Relaxed crystal structures

YIr2In7 (I4/mmm), relaxed in r2SCAN:
{"group": "I4/mmm", "cell": {"a": 4.563, "c": 21.703}, "sites": [["Y", "2a", 0, 0, 0], ["Ir", "4e", 0, 0, 0.1727], ["In", "2b", 0, 0, 0.5], ["In", "4d", 0, 0.5, 0.25], ["In", "8g", 0, 0.5, 0.1077]]}

Y3Ir (Pnma), relaxed in r2SCAN:
{"group": "Pnma", "cell": {"a": 7.242, "b": 9.287, "c": 6.462}, "sites": [["Y", "4c", 0.0386, 0.25, 0.8693], ["Y", "8d", 0.1731, 0.0642, 0.3225], ["Ir", "4c", 0.8851, 0.25, 0.4608]]}

Y5Ir2 (C2/c), relaxed in r2SCAN:
{"group": "C2/c", "cell": {"a": 15.763, "b": 6.544, "c": 7.216, "beta": 96.73}, "sites": [["Y", "8f", 0.092, 0.1168, 0.4159], ["Y", "8f", 0.2193, 0.5651, 0.3203], ["Y", "4e", 0, 0.5691, 0.25], ["Ir", "8f", 0.1095, 0.2822, 0.0737]]}

YSc2Ir (Pnma), relaxed in r2SCAN:
{"group": "Pnma", "cell": {"a": 7.091, "b": 8.653, "c": 6.055}, "sites": [["Y", "4c", 0.033, 0.25, 0.8811], ["Sc", "8d", 0.1715, 0.0623, 0.3373], ["Ir", "4c", 0.884, 0.25, 0.4317]]}

Y4Ir (P4/nbm), relaxed in PBE:
{"group": "P4/nbm", "origin": 1, "cell": {"a": 6.829, "c": 6.352}, "sites": [["Ir", "2a", 0, 0, 0], ["Y", "8m", 0.1747, 0.6747, 0.2376]]}

Lu2YIr (Pnma), relaxed in r2SCAN:
{"group": "Pnma", "cell": {"a": 7.195, "b": 8.907, "c": 6.323}, "sites": [["Y", "4c", 0.0341, 0.25, 0.881], ["Lu", "8d", 0.1743, 0.0615, 0.328], ["Ir", "4c", 0.8865, 0.25, 0.456]]}

Ca7YIr2 (Fd-3m), relaxed in PBE:
{"group": "Fd-3m", "origin": 2, "cell": {"a": 13.981}, "sites": [["Ir", "16c", 0, 0, 0], ["Y", "8a", 0.125, 0.125, 0.125], ["Ca", "8b", 0.375, 0.375, 0.375], ["Ca", "48f", 0.3642, 0.125, 0.125]]}

Y4Ir (Pbcm), relaxed in r2SCAN:
{"group": "Pbcm", "cell": {"a": 6.406, "b": 7.136, "c": 12.699}, "sites": [["Y", "4c", 0.093, 0.25, 0], ["Y", "8e", 0.5782, 0.1102, 0.1165], ["Y", "4d", 0.1002, 0.9706, 0.25], ["Ir", "4d", 0.7029, 0.811, 0.25]]}

Ca6YIr2 (C2/c), relaxed in PBE:
{"group": "C2/c", "cell": {"a": 23.181, "b": 6.777, "c": 7.386, "beta": 105.65}, "sites": [["Y", "4e", 0, 0.5569, 0.25], ["Ca", "8f", 0.0623, 0.1048, 0.4451], ["Ca", "8f", 0.1511, 0.5742, 0.3737], ["Ca", "8f", 0.1989, 0.1005, 0.2706], ["Ir", "8f", 0.0753, 0.294, 0.1052]]}

Ca6YIr2 (C2/c), relaxed in r2SCAN:
{"group": "C2/c", "cell": {"a": 23.184, "b": 6.76, "c": 7.372, "beta": 105.52}, "sites": [["Y", "4e", 0, 0.5562, 0.25], ["Ca", "8f", 0.062, 0.1033, 0.443], ["Ca", "8f", 0.1499, 0.572, 0.3742], ["Ca", "8f", 0.1987, 0.0996, 0.2686], ["Ir", "8f", 0.0748, 0.2931, 0.1047]]}

Ca7YIr2 (Cm), relaxed in PBE:
{"group": "Cm", "cell": {"a": 12.206, "b": 9.137, "c": 8.168, "beta": 132.86}, "sites": [["Ir", "2a", 0, 0, 0], ["Ir", "2a", 0.4821, 0, 0.7078], ["Y", "2a", 0.2923, 0, 0.2321], ["Ca", "2a", 0.686, 0, 0.6135], ["Ca", "2a", 0.7887, 0, 0.1088], ["Ca", "2a", 0.1848, 0, 0.5113], ["Ca", "4b", -0.0104, 0.3023, 0.0629], ["Ca", "4b", -0.0086, 0.1958, 0.6714]]}

Ca5YIr2 (P2/c), relaxed in r2SCAN:
{"group": "P2/c", "cell": {"a": 9.953, "b": 6.716, "c": 7.299, "beta": 102.34}, "sites": [["Y", "2e", 0, 0.5495, 0.25], ["Ca", "2f", 0.5, 0.1099, 0.25], ["Ca", "4g", 0.1523, 0.096, 0.4303], ["Ca", "4g", 0.338, 0.5843, 0.3362], ["Ir", "4g", 0.174, 0.2946, 0.09]]}

Y2ScIr (P21/c), relaxed in PBE:
{"group": "P2_1/c", "cell": {"a": 9.098, "b": 6.196, "c": 7.172, "beta": 90.14}, "sites": [["Sc", "4e", 0.0583, 0.3383, 0.1738], ["Y", "4e", 0.4303, 0.3265, 0.175], ["Y", "4e", 0.2378, 0.8694, 0.034], ["Ir", "4e", 0.2255, 0.4393, 0.8824]]}

Y2ScIr (P21/c), relaxed in r2SCAN:
{"group": "P2_1/c", "cell": {"a": 9.201, "b": 6.196, "c": 7.126, "beta": 89.89}, "sites": [["Sc", "4e", 0.0566, 0.3383, 0.1718], ["Y", "4e", 0.4252, 0.3243, 0.1694], ["Y", "4e", 0.2402, 0.8641, 0.0364], ["Ir", "4e", 0.2187, 0.4375, 0.8809]]}
